Relaxed structures: Pm-3m NdB6(111) on P63/mmc Lu(0001)

1 cell of NdB6(111) on 3 of Lu(0001), with [1-10] along [1-100]; the film is strained by +3.9% and +3.9% in the plane and −2.3% along its normal. The learned potential PET-MAD placed the film on the substrate, for up to three pairs of terminations. DFT then relaxed up to 6 Å on each side of the interface, with the rest of the substrate held and the rest of the film rigid, and the same atoms of each slab alone.

The interface (30 B, 15 Lu and 5 Nd atoms), relaxed in r2SCAN+rVV10:
50
Lattice="0 6.0619 0 -5.2497 -3.0309 0 0 0 36" pbc="T T F"
Lu -1.753 1 6.528
Lu -3.503 4.031 6.528
Lu -0.003 4.031 6.528
Lu -1.752 -1.01 9.154
Lu -3.502 2.021 9.154
Lu -0.003 2.021 9.154
Lu -3.5 -2.021 11.868
Lu -1.75 1.01 11.868
Lu 0 4.041 11.868
Lu -1.764 5.022 14.481
Lu -5.186 -1.038 14.592
Lu -3.478 2.068 14.653
Lu -1.6 0.744 17.132
Lu -0.069 4.102 17.204
Lu -3.624 -1.857 17.709
B -1.615 4.983 19.221
B -0.08 5.849 19.231
B -0.148 4.158 19.595
Nd -2.351 1.913 20.035
B -4.596 -2.02 20.19
B -3.042 -1.117 20.188
B -4.624 -0.195 20.226
B -3.56 -2.018 21.675
B -5.104 -1.145 21.661
B -3.548 -0.239 21.654
Nd -0.619 5.036 22.026
B -2.843 0.999 22.578
B -1.284 1.898 22.577
B -2.844 2.802 22.574
B -1.805 1.005 24
B -3.359 1.897 24.002
B -1.813 2.795 24.002
Nd -4.078 -1.135 24.401
B -1.085 -0.236 24.898
B -4.794 1.891 24.9
B -1.095 4.038 24.9
B -0.059 4.029 26.334
B -1.616 4.936 26.332
B -0.052 5.83 26.333
Nd -2.328 1.887 26.683
B -4.581 -2.015 27.271
B -3.056 -1.128 27.272
B -4.588 -0.248 27.273
B -3.561 -2.011 28.747
B -5.094 -1.132 28.747
B -3.568 -0.246 28.75
Nd -0.586 4.928 29.024
B -2.799 1.086 29.405
B -1.381 1.897 29.406
B -2.794 2.72 29.403

The strained slab of Pm-3m NdB6(111) alone (30 B and 5 Nd atoms), relaxed in r2SCAN+rVV10:
35
Lattice="0 6.0619 0 -5.2497 -3.0309 0 0 0 23.04" pbc="T T F"
B -0.073 4.141 6.629
B -1.497 4.961 6.63
B -0.077 5.778 6.618
Nd -2.33 1.887 7.075
B -4.563 -1.989 7.278
B -3.026 -1.111 7.293
B -4.568 -0.22 7.292
B -3.544 -2.008 8.746
B -5.088 -1.115 8.745
B -3.541 -0.222 8.75
Nd -0.552 4.952 9.326
B -2.826 1.015 9.662
B -1.269 1.911 9.66
B -2.835 2.812 9.662
B -1.788 1.018 11.097
B -3.345 1.91 11.099
B -1.795 2.808 11.094
Nd -4.064 -1.125 11.503
B -1.071 -0.226 12
B -4.78 1.901 12.003
B -1.081 4.048 12.002
B -0.045 4.039 13.436
B -1.602 4.946 13.435
B -0.039 5.84 13.435
Nd -2.314 1.897 13.785
B -4.567 -2.005 14.374
B -3.042 -1.118 14.374
B -4.574 -0.238 14.375
B -3.548 -2.001 15.849
B -5.08 -1.122 15.85
B -3.554 -0.236 15.853
Nd -0.572 4.938 16.127
B -2.785 1.096 16.507
B -1.367 1.907 16.508
B -2.78 2.73 16.505
